Relaxed structures from a DFT study of Y on Al's site in Al7BN8 (Cm)

They can include metastable forms and reference structures, such as a clean host or a free molecule. Learned potentials proposed many of the starting structures, and made any amorphous part.

A periodic cell (Al41B6N48Y, charge +1, net moment 1 μB), relaxed in HSE06:
96
Lattice="9.7657 0 0.0055 4.8829 -9.1373 0.0027 -0.0177 0 -10.5579" pbc="T T T"
N 12.834 -6.092 -10.549
N 8.017 -3.01 -10.549
Al 9.889 -3.038 -10.546
Al 12.239 -7.585 -9.657
Al 7.36 -4.486 -9.684
Al 2.486 -1.56 -9.68
N 5.307 -7.642 -9.627
N 10.257 -7.586 -9.619
Al 2.478 -4.609 -9.649
N 5.48 -4.555 -9.646
N 10.372 -4.58 -9.634
N 5.497 -1.574 -9.625
Al 7.367 -1.556 -9.642
N 10.373 -1.488 -9.643
Y 7.498 -7.623 -9.526
Al 4.95 -4.585 -7.87
Al 9.833 -4.556 -7.865
Al 4.952 -1.529 -7.858
Al 9.845 -1.54 -7.864
Al 4.863 -7.61 -7.839
Al 10.014 -7.628 -7.773
N 12.723 -7.495 -7.781
N 3.036 -4.712 -7.803
N 7.918 -4.475 -7.828
N 7.924 -1.669 -7.799
N 3.027 -1.388 -7.8
N 8.038 -7.8 -7.366
N 5.532 -6.11 -7.005
N 10.601 -6.058 -6.985
B 12.215 -6.074 -6.973
Al 2.495 -3.063 -6.992
N 5.711 -3.057 -7.02
B 7.324 -3.019 -6.99
N 10.424 -3.049 -7.003
N 0.826 0.001 -7.012
N 5.565 -0.049 -6.966
Al 7.395 -0.04 -6.961
Al 7.35 -6.001 -6.882
B 2.443 -0.075 -6.897
N 12.743 -6.097 -5.405
N 7.855 -3.044 -5.429
N 2.976 -0.031 -5.363
Al 4.87 -6.098 -5.272
N 3.137 -3.057 -5.278
Al 5.011 -3.051 -5.265
Al 9.758 -3.047 -5.29
Al 4.889 -0.022 -5.256
N 8.025 -6.078 -5.208
Al 9.904 -6.083 -5.232
Al 0.131 -0.004 -5.248
N 8.027 -0.005 -5.249
Al 12.263 -7.653 -4.363
N 5.5 -7.59 -4.36
N 10.378 -7.647 -4.366
N 5.49 -4.598 -4.37
Al 7.365 -4.57 -4.362
Al 2.499 -4.54 -4.376
N 10.386 -4.532 -4.364
Al 2.481 -1.606 -4.356
N 10.373 -1.557 -4.36
N 5.503 -1.515 -4.356
Al 7.382 -1.493 -4.363
Al 7.374 -7.58 -4.339
Al 4.966 -7.622 -2.578
Al 9.836 -7.608 -2.587
N 7.918 -4.659 -2.561
Al 4.957 -4.551 -2.587
Al 9.838 -4.569 -2.595
Al 4.952 -1.546 -2.585
Al 9.841 -1.514 -2.579
N 12.812 -7.749 -2.523
N 7.923 -7.492 -2.52
N 3.041 -4.442 -2.535
N 3.034 -1.695 -2.549
N 7.927 -1.383 -2.526
N 10.437 -6.09 -1.754
Al 2.504 -0.04 -1.754
N 5.723 -0.002 -1.768
N 5.707 -6.078 -1.742
Al 12.269 -6.093 -1.73
B 7.35 -6.018 -1.748
B 2.457 -3.07 -1.742
N 5.549 -3.045 -1.716
Al 7.387 -3.026 -1.712
N 10.597 -3.05 -1.741
N 0.663 -0.001 -1.716
B 7.335 -0.003 -1.748
N 7.912 -5.932 -0.266
N 2.983 -3.093 -0.14
N 3.219 -0.174 -0.086
N 7.813 -0.004 -0.135
Al 4.961 -6.084 0.002
Al 9.799 -6.033 -0.05
Al 4.878 -3.056 -0.009
Al 5.073 -0.054 -0.017
Al 9.715 -0.011 -0.013

A periodic cell (Al41B6N48Y, charge +4), relaxed in HSE06:
96
Lattice="9.7657 0 0.0055 4.8829 -9.1373 0.0027 -0.0177 0 -10.5579" pbc="T T T"
N 12.749 -6.062 -10.544
Al 4.796 -6.014 -10.527
N 8.004 -3.096 -10.523
Al 9.887 -3.058 -10.524
Al 10.145 -6.127 -10.42
N 10.55 -7.705 -9.657
N 5.245 -7.627 -9.689
Al 2.472 -1.489 -9.65
Al 12.408 -7.659 -9.644
Al 2.492 -4.555 -9.594
N 5.506 -4.582 -9.631
N 10.39 -4.545 -9.551
N 5.477 -1.595 -9.609
Al 7.354 -1.558 -9.635
N 10.362 -1.508 -9.625
N 8.371 -6.049 -9.387
Al 7.334 -4.329 -9.381
N 8.374 -6.711 -8.304
Al 4.955 -7.62 -7.853
Al 10.123 -7.567 -7.906
Al 9.795 -1.549 -7.859
N 12.797 -7.478 -7.751
N 3.054 -4.712 -7.786
Al 4.936 -4.569 -7.828
Al 9.84 -4.489 -7.775
N 7.895 -1.588 -7.785
Al 4.944 -1.502 -7.836
N 2.993 -1.395 -7.754
N 7.909 -4.197 -7.632
N 10.377 -9.102 -6.994
Al 12.244 -9.125 -6.95
N 5.564 -6.109 -7.01
B 12.252 -6.083 -6.97
N 10.623 -6.036 -6.987
Al 2.493 -3.109 -6.961
N 5.683 -3.021 -6.995
N 0.858 -0.041 -6.995
Al 7.347 -5.82 -6.932
N 10.434 -2.999 -6.942
B 7.334 -2.944 -6.93
B 2.295 -0.446 -6.788
N 12.731 -6.108 -5.398
N 7.846 -2.992 -5.356
N 2.941 -0.092 -5.443
Al 4.854 -6.109 -5.285
N 8.006 -6.113 -5.278
Al 9.89 -6.101 -5.251
N 3.125 -3.099 -5.258
Al 4.993 -3.055 -5.252
Al 4.867 -0.028 -5.28
Al 9.742 -3.035 -5.24
Al 0.076 -0.024 -5.233
N 7.987 -0.006 -5.235
Al 7.33 -7.635 -4.484
N 10.328 -7.655 -4.353
Al 12.224 -7.658 -4.369
N 5.479 -7.609 -4.368
Al 2.465 -4.571 -4.373
N 5.489 -4.618 -4.365
Al 7.36 -4.562 -4.437
Al 2.468 -1.659 -4.361
N 5.472 -1.51 -4.359
N 10.347 -4.558 -4.341
Al 7.348 -1.481 -4.332
N 10.37 -1.547 -4.322
Al 4.908 -7.698 -2.612
Al 9.839 -7.637 -2.577
N 7.869 -4.77 -2.571
Al 9.828 -4.613 -2.574
Al 4.902 -4.543 -2.611
N 3.057 -1.808 -2.579
Al 4.974 -1.582 -2.59
Al 9.813 -1.55 -2.56
N 12.781 -7.772 -2.515
N 7.857 -7.458 -2.541
N 3.002 -4.496 -2.515
N 7.907 -1.428 -2.497
B 7.186 -6.066 -2.326
N 5.758 -6.127 -1.763
Al 2.513 -0.265 -1.82
N 5.701 -0.036 -1.764
N 10.346 -6.123 -1.665
Al 12.215 -6.132 -1.738
B 2.443 -3.132 -1.724
N 5.531 -3.092 -1.707
Al 7.354 -3.075 -1.683
N 10.571 -3.086 -1.723
B 7.324 -0.056 -1.729
N 0.703 -0.013 -1.695
N 7.85 -0.074 -0.172
Y 7.181 -7.377 -0.116
N 2.971 -3.072 -0.12
N 3.216 -0.126 -0.114
Al 4.867 -3.051 0.002
Al 5.086 -0.061 0.003
Al 9.698 -0.082 -0.009

A periodic cell (Al41B6N48Y, charge +3, net moment 1 μB), relaxed in DD-RSH-CAM:
96
Lattice="9.7657 0 0.0055 4.8829 -9.1373 0.0027 -0.0177 0 -10.5579" pbc="T T T"
N 8.041 -3.049 -10.514
Al 9.92 -3.033 -10.548
Al 12.29 -7.647 -9.889
Al 7.387 -4.606 -9.78
N 10.325 -7.546 -9.673
Al 2.515 -4.6 -9.669
N 10.443 -4.569 -9.675
Al 7.37 -1.57 -9.679
Al 2.495 -1.525 -9.683
N 5.372 -7.601 -9.649
N 5.5 -4.53 -9.628
N 5.518 -1.542 -9.619
N 10.381 -1.476 -9.611
Y 7.593 -7.524 -9.361
N 8.118 -5.314 -8.211
N 12.632 -7.803 -8.058
Al 4.672 -7.489 -7.966
Al 9.831 -4.656 -7.951
Al 10.764 -7.492 -7.883
Al 4.977 -4.513 -7.862
Al 9.773 -1.588 -7.889
Al 5.02 -1.471 -7.867
N 3.061 -4.65 -7.723
N 7.872 -1.732 -7.736
N 3.117 -1.461 -7.705
N 6.707 -8.56 -7.275
N 5.418 -9.001 -7.06
N 10.414 -9.07 -6.991
N 5.42 -6.069 -7.003
N 10.373 -3.077 -7.037
N 5.746 -2.984 -6.953
Al 7.404 -0.089 -6.961
Al 7.209 -5.967 -6.86
N 10.739 -5.934 -6.913
Al 2.454 -3.056 -6.935
B 12.178 -5.622 -6.714
B 7.203 -2.669 -6.75
B 2.767 -0.399 -6.732
N 12.752 -5.991 -5.363
N 7.845 -2.988 -5.425
N 8.001 -6.09 -5.27
Al 9.764 -3.02 -5.294
N 3.077 -0.106 -5.329
Al 4.939 -9.106 -5.181
Al 9.855 -9.126 -5.235
N 12.863 -9.108 -5.242
Al 4.864 -6.056 -5.244
Al 9.879 -6.058 -5.232
N 3.105 -3.039 -5.232
Al 4.971 -3.025 -5.203
N 5.513 -7.571 -4.384
Al 7.388 -7.592 -4.353
N 10.383 -7.6 -4.37
N 5.505 -4.567 -4.368
Al 7.367 -4.567 -4.355
N 10.359 -4.501 -4.365
N 10.384 -1.52 -4.375
Al 12.246 -7.598 -4.347
Al 2.469 -4.476 -4.281
Al 2.495 -1.6 -4.274
N 5.519 -1.495 -4.337
Al 7.375 -1.451 -4.294
Al 4.985 -7.603 -2.578
Al 9.858 -7.592 -2.583
N 7.95 -7.504 -2.569
N 7.939 -4.636 -2.591
Al 4.983 -4.528 -2.574
Al 9.841 -4.546 -2.586
Al 4.968 -1.527 -2.555
Al 9.868 -1.494 -2.563
N 12.838 -7.712 -2.548
N 3.064 -4.393 -2.504
N 3.054 -1.669 -2.493
N 7.955 -1.385 -2.522
N 10.625 -9.128 -1.759
N 5.726 -6.062 -1.779
N 10.467 -6.066 -1.776
B 7.372 -6.045 -1.787
N 5.58 -9.117 -1.724
Al 7.417 -9.125 -1.7
Al 12.296 -6.056 -1.74
B 2.481 -3.035 -1.717
N 5.581 -3.028 -1.702
Al 7.418 -3.033 -1.703
N 10.618 -3.025 -1.738
B 7.366 -0.039 -1.75
N 7.91 -5.993 -0.369
N 7.879 -0.063 -0.225
Al 9.802 -6.014 -0.081
N 3.017 -3.055 -0.095
Al 4.903 -9.12 -0.021
Al 5.026 -6.068 -0.03
N 12.915 -6.069 -0.011
Al 4.905 -3.034 -0.001
N 3.219 -0.104 -0.01
Al 5.064 -0.021 -0.012

A periodic cell (Al41B6N48Y, charge +2), relaxed in DD-RSH-CAM:
96
Lattice="9.7657 0 0.0055 4.8829 -9.1373 0.0027 -0.0177 0 -10.5579" pbc="T T T"
Al 4.883 -3.039 -10.551
N 8.029 -3.065 -10.501
Al 9.91 -3.04 -10.538
Al 12.312 -7.651 -9.882
Al 7.387 -4.64 -9.751
N 5.346 -7.604 -9.674
N 10.34 -7.556 -9.679
N 10.422 -4.576 -9.66
Al 7.372 -1.579 -9.66
Al 2.495 -1.526 -9.674
Al 2.499 -4.601 -9.649
N 5.496 -4.532 -9.623
N 5.516 -1.546 -9.611
N 10.38 -1.477 -9.628
Y 7.582 -7.574 -9.424
N 8.083 -5.424 -8.193
N 12.643 -7.802 -8.053
Al 4.707 -7.515 -7.957
Al 10.765 -7.493 -7.886
Al 9.773 -4.676 -7.938
Al 4.985 -1.453 -7.862
Al 9.831 -1.529 -7.881
Al 4.992 -4.514 -7.847
N 3.053 -4.631 -7.724
N 7.891 -1.72 -7.735
N 3.077 -1.425 -7.706
N 6.874 -8.287 -7.298
N 10.417 -9.066 -6.983
N 5.49 -8.973 -7.039
N 5.379 -6.061 -6.999
N 10.357 -3.072 -7.047
N 5.739 -2.959 -6.957
Al 7.411 -0.086 -6.958
Al 7.173 -6.311 -6.885
N 10.733 -5.933 -6.915
Al 2.443 -3.029 -6.943
B 7.201 -2.655 -6.753
B 2.737 -0.269 -6.757
B 12.173 -5.611 -6.718
N 12.742 -5.985 -5.357
N 7.84 -2.979 -5.428
N 7.992 -6.109 -5.278
Al 4.858 -6.047 -5.251
Al 9.755 -3.015 -5.304
N 3.071 -0.116 -5.308
Al 4.974 -9.082 -5.215
Al 9.839 -9.125 -5.231
N 12.876 -9.106 -5.24
Al 9.861 -6.062 -5.236
N 3.098 -3.039 -5.237
Al 4.966 -3.019 -5.209
N 5.51 -7.556 -4.374
Al 7.389 -7.603 -4.356
N 10.387 -7.601 -4.366
Al 12.25 -7.598 -4.351
N 5.493 -4.558 -4.369
Al 7.357 -4.582 -4.402
N 10.35 -4.5 -4.37
N 10.375 -1.518 -4.381
Al 2.461 -4.473 -4.287
Al 2.488 -1.596 -4.29
N 5.522 -1.494 -4.335
Al 7.381 -1.448 -4.298
Al 4.983 -7.602 -2.582
Al 9.854 -7.592 -2.584
N 7.945 -7.506 -2.567
N 7.926 -4.634 -2.619
Al 4.98 -4.528 -2.579
Al 9.825 -4.549 -2.594
Al 4.962 -1.533 -2.558
Al 9.863 -1.499 -2.576
N 12.835 -7.713 -2.544
N 3.058 -4.398 -2.506
N 3.047 -1.681 -2.504
N 7.949 -1.392 -2.519
N 10.627 -9.133 -1.764
N 5.719 -6.061 -1.779
N 10.46 -6.065 -1.776
B 7.365 -6.048 -1.794
B 7.362 -0.046 -1.753
N 5.576 -9.123 -1.736
Al 12.288 -6.056 -1.739
B 2.473 -3.039 -1.714
N 5.571 -3.029 -1.697
Al 7.41 -3.048 -1.698
N 10.607 -3.03 -1.736
Al 2.531 -0.004 -1.718
N 7.913 -5.978 -0.386
N 7.874 -0.073 -0.223
Al 9.796 -6.019 -0.076
N 3.008 -3.064 -0.094
Al 4.897 -9.127 -0.033
Al 5.013 -6.062 -0.028
N 12.901 -6.062 -0.011
N 3.237 -0.143 -0.045
Al 5.077 -0.03 -0.016

A periodic cell (Al41B6N48Y, charge +1, net moment 1 μB), relaxed in DD-RSH-CAM:
96
Lattice="9.7657 0 0.0055 4.8829 -9.1373 0.0027 -0.0177 0 -10.5579" pbc="T T T"
N 8.02 -3.014 -10.522
Al 9.902 -3.033 -10.544
Al 7.388 -4.57 -9.775
Al 12.243 -7.567 -9.651
Al 2.527 -4.59 -9.663
N 10.453 -4.562 -9.687
Al 2.473 -1.527 -9.675
N 5.34 -7.624 -9.62
N 10.273 -7.567 -9.618
N 5.502 -4.542 -9.646
N 5.49 -1.553 -9.612
Al 7.35 -1.557 -9.63
N 10.349 -1.483 -9.627
Y 7.537 -7.482 -9.503
N 8.12 -5.225 -8.231
Al 9.856 -4.688 -7.948
Al 5 -4.582 -7.863
Al 4.91 -1.49 -7.862
Al 4.886 -7.613 -7.839
Al 9.976 -7.612 -7.777
N 12.756 -7.483 -7.776
N 3.077 -4.705 -7.797
Al 9.834 -1.569 -7.849
N 2.998 -1.442 -7.786
N 7.882 -1.639 -7.729
N 8.002 -7.943 -7.347
N 5.546 -6.11 -6.986
N 10.659 -6.09 -6.972
B 12.241 -6.084 -6.959
Al 2.455 -3.102 -6.996
N 10.362 -3.126 -7.04
N 5.736 -2.984 -6.978
N 0.799 -0.035 -7.001
N 5.558 -0.028 -6.961
Al 12.265 -9.092 -6.931
Al 7.371 -6.15 -6.902
B 2.431 -0.13 -6.906
B 7.188 -2.615 -6.769
N 12.761 -6.085 -5.382
N 7.826 -2.961 -5.434
Al 4.877 -6.089 -5.264
N 3.105 -3.048 -5.276
Al 9.754 -3.041 -5.309
N 2.972 -0.046 -5.345
Al 5.004 -9.135 -5.237
N 12.897 -9.115 -5.223
N 8.027 -6.056 -5.226
Al 9.909 -6.07 -5.241
Al 4.965 -3.032 -5.227
Al 4.879 -0.007 -5.248
N 5.503 -7.586 -4.363
Al 7.377 -7.575 -4.355
N 10.378 -7.632 -4.366
N 5.483 -4.575 -4.374
Al 7.349 -4.552 -4.395
Al 2.491 -4.532 -4.366
N 10.378 -4.515 -4.375
N 10.356 -1.556 -4.361
Al 12.259 -7.626 -4.342
Al 2.465 -1.597 -4.34
N 5.493 -1.498 -4.335
Al 7.367 -1.431 -4.298
Al 4.966 -7.615 -2.579
Al 9.839 -7.591 -2.589
N 7.925 -7.487 -2.555
N 7.923 -4.614 -2.615
Al 9.837 -4.551 -2.604
Al 4.962 -4.539 -2.583
Al 4.944 -1.529 -2.561
Al 9.846 -1.499 -2.569
N 12.813 -7.737 -2.51
N 3.048 -4.426 -2.534
N 3.03 -1.671 -2.535
N 7.93 -1.367 -2.494
N 5.703 -6.071 -1.764
N 10.451 -6.073 -1.773
B 7.366 -6.043 -1.81
N 5.547 -9.125 -1.706
N 10.603 -9.122 -1.747
B 12.219 -9.124 -1.717
Al 12.277 -6.075 -1.725
B 2.465 -3.043 -1.732
N 5.557 -3.031 -1.711
Al 7.395 -3.022 -1.704
N 10.598 -3.031 -1.741
Al 2.504 -0.01 -1.724
N 7.932 -5.931 -0.404
N 12.706 -9.135 -0.104
Al 9.812 -6.008 -0.065
N 3.003 -3.058 -0.139
Al 14.614 -9.128 0.006
Al 4.977 -6.079 -0.004
N 12.877 -6.086 0.006
Al 4.891 -3.039 -0.003
N 3.205 -0.121 -0.048
Al 5.052 -0.028 -0.002

A periodic cell (Al41B6N48Y), relaxed in DD-RSH-CAM:
96
Lattice="9.7657 0 0.0055 4.8829 -9.1373 0.0027 -0.0177 0 -10.5579" pbc="T T T"
Al 4.922 -6.077 -10.546
N 12.82 -6.088 -10.547
N 8.021 -3.002 -10.541
Al 9.892 -3.036 -10.538
Al 7.372 -4.484 -9.671
Al 2.507 -1.572 -9.676
Y 7.445 -7.658 -9.614
N 5.254 -7.64 -9.63
N 10.275 -7.59 -9.628
Al 12.235 -7.582 -9.64
Al 2.474 -4.609 -9.643
N 5.486 -4.557 -9.64
N 10.372 -4.576 -9.627
N 5.515 -1.579 -9.623
Al 7.374 -1.554 -9.631
N 10.387 -1.483 -9.642
Al 4.961 -4.588 -7.859
Al 9.835 -4.556 -7.854
Al 4.957 -1.526 -7.858
Al 9.866 -1.523 -7.854
Al 4.874 -7.599 -7.829
Al 9.887 -7.637 -7.777
N 12.736 -7.487 -7.77
N 3.039 -4.71 -7.804
N 7.918 -4.464 -7.806
N 7.94 -1.651 -7.797
N 3.047 -1.408 -7.814
N 8.009 -7.766 -7.509
N 5.712 -9.116 -7
N 5.542 -6.102 -6.993
N 10.592 -6.074 -6.992
B 12.204 -6.093 -6.978
Al 2.505 -3.053 -6.997
N 5.717 -3.056 -7.016
B 7.337 -3.044 -6.99
N 10.431 -3.044 -7
N 5.56 -0.039 -6.971
Al 7.384 -0.024 -6.962
B 7.365 -9.096 -6.894
Al 7.386 -6.085 -6.906
N 12.748 -6.099 -5.398
N 7.862 -3.043 -5.419
Al 4.879 -6.095 -5.272
N 3.137 -3.062 -5.278
Al 5.01 -3.049 -5.265
Al 9.761 -3.048 -5.289
N 2.972 -0.038 -5.332
Al 4.874 -0.016 -5.264
N 8.014 -6.07 -5.196
Al 9.888 -6.087 -5.239
Al 0.137 0 -5.247
N 8.027 -0.001 -5.247
Al 12.262 -7.651 -4.364
N 5.502 -7.588 -4.35
N 10.379 -7.644 -4.363
N 5.488 -4.591 -4.362
Al 7.364 -4.575 -4.368
Al 2.499 -4.543 -4.381
N 10.388 -4.536 -4.365
Al 2.482 -1.598 -4.372
N 10.369 -1.559 -4.357
N 5.504 -1.513 -4.358
Al 7.382 -1.49 -4.369
Al 7.382 -7.581 -4.338
Al 4.976 -7.621 -2.572
Al 9.838 -7.609 -2.585
Al 4.958 -4.55 -2.583
N 7.919 -4.644 -2.563
Al 9.837 -4.571 -2.596
N 3.034 -1.711 -2.562
Al 4.953 -1.548 -2.588
Al 9.845 -1.515 -2.579
N 12.818 -7.745 -2.521
N 7.928 -7.5 -2.508
N 3.043 -4.452 -2.538
N 7.93 -1.385 -2.526
N 10.437 -6.089 -1.753
Al 2.515 -0.063 -1.761
N 5.729 -0.005 -1.772
N 5.705 -6.074 -1.726
Al 12.265 -6.095 -1.727
B 7.359 -6 -1.727
B 2.462 -3.075 -1.744
N 10.596 -3.053 -1.737
N 5.551 -3.043 -1.712
Al 7.39 -3.023 -1.704
N 0.67 -0.004 -1.71
B 7.335 -0.006 -1.746
N 7.933 -5.894 -0.263
N 2.99 -3.107 -0.14
N 3.252 -0.229 -0.115
N 7.812 -0.006 -0.133
Al 9.803 -6.038 -0.04
Al 4.885 -3.055 -0.002
Al 5.087 -0.057 -0.013
Al 9.703 -0.015 -0.011

A periodic cell (Al41B6N48Y, charge -1, net moment 1 μB), relaxed in DD-RSH-CAM:
96
Lattice="9.7657 0 0.0055 4.8829 -9.1373 0.0027 -0.0177 0 -10.5579" pbc="T T T"
Al 4.941 -6.073 -10.547
N 12.836 -6.085 -10.541
Al 4.889 -3.06 -10.549
N 8.026 -3.021 -10.527
Al 9.896 -3.035 -10.531
Al 2.521 -1.561 -9.672
N 5.26 -7.638 -9.628
Y 7.462 -7.611 -9.584
N 10.311 -7.603 -9.63
Al 12.25 -7.584 -9.634
Al 2.483 -4.607 -9.634
N 5.508 -4.561 -9.636
N 10.384 -4.565 -9.624
Al 7.42 -4.542 -9.626
N 5.525 -1.577 -9.618
Al 7.386 -1.56 -9.621
N 10.396 -1.483 -9.64
Al 4.983 -4.577 -7.855
Al 9.799 -4.568 -7.858
Al 4.956 -1.513 -7.852
Al 4.893 -7.597 -7.825
Al 9.849 -7.611 -7.789
N 12.755 -7.472 -7.761
N 3.054 -4.713 -7.797
N 7.946 -1.6 -7.793
Al 9.866 -1.524 -7.849
N 3.051 -1.444 -7.814
N 7.897 -4.309 -7.729
N 7.989 -7.851 -7.466
N 5.707 -9.131 -6.986
Al 12.266 -9.135 -6.956
N 5.569 -6.096 -7.003
Al 7.437 -6.073 -6.996
N 10.608 -6.07 -6.985
B 12.218 -6.09 -6.982
Al 2.505 -3.067 -6.994
N 10.432 -3.051 -6.996
N 5.707 -3.029 -7.002
B 7.349 -3.017 -6.98
N 5.559 -0.018 -6.972
B 7.365 -9.117 -6.875
N 12.767 -6.095 -5.391
N 7.866 -3.008 -5.391
Al 4.902 -6.089 -5.284
N 3.135 -3.063 -5.267
Al 5.009 -3.036 -5.262
Al 9.762 -3.046 -5.285
N 2.974 -0.061 -5.312
Al 4.874 -0.007 -5.265
N 12.907 -9.13 -5.234
N 8.021 -6.062 -5.238
Al 9.893 -6.083 -5.244
Al 0.134 -0.002 -5.243
N 5.51 -7.586 -4.358
Al 7.394 -7.579 -4.371
N 10.388 -7.636 -4.36
Al 12.27 -7.641 -4.359
N 5.494 -4.583 -4.368
Al 7.373 -4.565 -4.398
Al 2.506 -4.546 -4.377
N 10.395 -4.537 -4.359
Al 2.483 -1.603 -4.354
Al 7.383 -1.48 -4.352
N 10.371 -1.558 -4.347
N 5.504 -1.501 -4.348
Al 4.983 -7.617 -2.579
Al 9.842 -7.603 -2.581
N 7.922 -4.637 -2.595
Al 9.84 -4.575 -2.589
Al 4.964 -4.547 -2.589
Al 4.958 -1.544 -2.577
Al 9.85 -1.513 -2.57
N 12.826 -7.74 -2.518
N 7.935 -7.509 -2.547
N 3.049 -4.451 -2.533
N 3.039 -1.713 -2.546
N 7.935 -1.385 -2.51
B 7.366 -5.991 -1.758
Al 2.526 -0.049 -1.754
N 5.738 -0.003 -1.766
N 5.561 -9.135 -1.709
N 5.702 -6.07 -1.745
N 10.44 -6.088 -1.736
Al 12.268 -6.093 -1.715
B 2.474 -3.072 -1.733
N 10.601 -3.051 -1.731
N 5.558 -3.044 -1.711
Al 7.399 -3.038 -1.693
B 7.346 -0.011 -1.734
N 7.928 -5.892 -0.346
N 3.006 -3.106 -0.137
N 3.263 -0.211 -0.11
N 7.83 -0.011 -0.135
Al 9.78 -6.04 -0.009
Al 5.092 -0.053 -0.006
Al 9.72 -0.012 -0.006

A periodic cell (Al41B6N48Y, charge -2), relaxed in DD-RSH-CAM:
96
Lattice="9.7657 0 0.0055 4.8829 -9.1373 0.0027 -0.0177 0 -10.5579" pbc="T T T"
Al 4.954 -6.084 -10.533
Al 9.722 -6.053 -10.517
N 12.844 -6.111 -10.534
Al 4.901 -3.073 -10.545
N 8.034 -3.075 -10.506
Al 9.897 -3.058 -10.523
Al 2.539 -1.649 -9.748
N 5.589 -1.592 -9.652
N 5.268 -7.653 -9.612
N 10.306 -7.635 -9.62
Al 12.241 -7.606 -9.625
Al 2.503 -4.62 -9.627
N 5.503 -4.57 -9.621
Al 7.449 -4.631 -9.555
N 10.412 -4.569 -9.62
Al 7.427 -1.585 -9.615
N 10.404 -1.494 -9.64
Y 7.474 -7.627 -9.54
N 3.18 -1.886 -8.081
Al 9.748 -4.619 -7.87
Al 4.957 -1.577 -7.904
Al 4.88 -7.579 -7.813
Al 9.797 -7.588 -7.784
N 12.752 -7.504 -7.752
N 3.05 -4.824 -7.774
Al 4.982 -4.57 -7.841
N 7.98 -1.551 -7.783
Al 9.909 -1.534 -7.833
N 7.879 -4.194 -7.668
N 7.938 -7.916 -7.404
Al 7.475 -6.013 -7.104
N 5.581 -6.093 -6.998
N 10.624 -6.094 -6.966
B 12.226 -6.117 -6.991
Al 2.504 -3.173 -7.034
N 10.426 -3.084 -6.992
N 5.728 -3.021 -6.976
N 5.511 -0.037 -6.995
Al 7.347 -0.001 -6.957
N 5.703 -9.1 -6.907
B 7.345 -2.981 -6.939
B 7.206 -8.84 -6.619
N 12.774 -6.112 -5.373
Al 4.905 -6.086 -5.285
N 8.008 -6.055 -5.273
N 3.117 -3.071 -5.282
Al 9.755 -3.056 -5.286
Al 4.992 -3.03 -5.265
N 7.865 -2.981 -5.348
N 2.929 -0.027 -5.256
Al 4.854 -0.003 -5.28
N 12.864 -9.13 -5.216
Al 9.88 -6.086 -5.248
Al 0.074 -0.004 -5.189
N 10.367 -7.639 -4.354
Al 2.497 -4.561 -4.386
N 5.49 -4.577 -4.37
Al 7.368 -4.561 -4.413
N 10.386 -4.547 -4.351
Al 2.455 -1.62 -4.358
N 5.493 -7.582 -4.338
Al 12.248 -7.636 -4.345
Al 7.376 -7.529 -4.333
N 10.35 -1.564 -4.335
N 5.471 -1.493 -4.343
Al 7.355 -1.478 -4.325
Al 4.965 -7.623 -2.562
Al 9.837 -7.611 -2.566
N 7.913 -4.652 -2.606
Al 4.954 -4.558 -2.593
Al 9.829 -4.596 -2.58
N 3.039 -4.481 -2.557
N 3.03 -1.726 -2.565
Al 4.945 -1.555 -2.568
Al 9.842 -1.533 -2.555
N 12.814 -7.752 -2.51
N 7.933 -7.524 -2.548
N 7.928 -1.399 -2.492
B 7.354 -6 -1.766
Al 2.526 -0.062 -1.757
N 5.74 -0.014 -1.764
N 5.685 -6.079 -1.747
N 10.427 -6.101 -1.706
Al 12.257 -6.106 -1.699
B 2.482 -3.116 -1.744
N 5.558 -3.06 -1.718
Al 7.398 -3.066 -1.669
N 10.59 -3.072 -1.733
N 0.677 -0.009 -1.711
B 7.346 -0.026 -1.719
N 7.896 -5.93 -0.379
N 3.012 -3.159 -0.231
N 3.277 -0.241 -0.124
N 7.849 -0.021 -0.138
Al 5.102 -0.078 -0.002
Al 9.732 -0.022 0.002
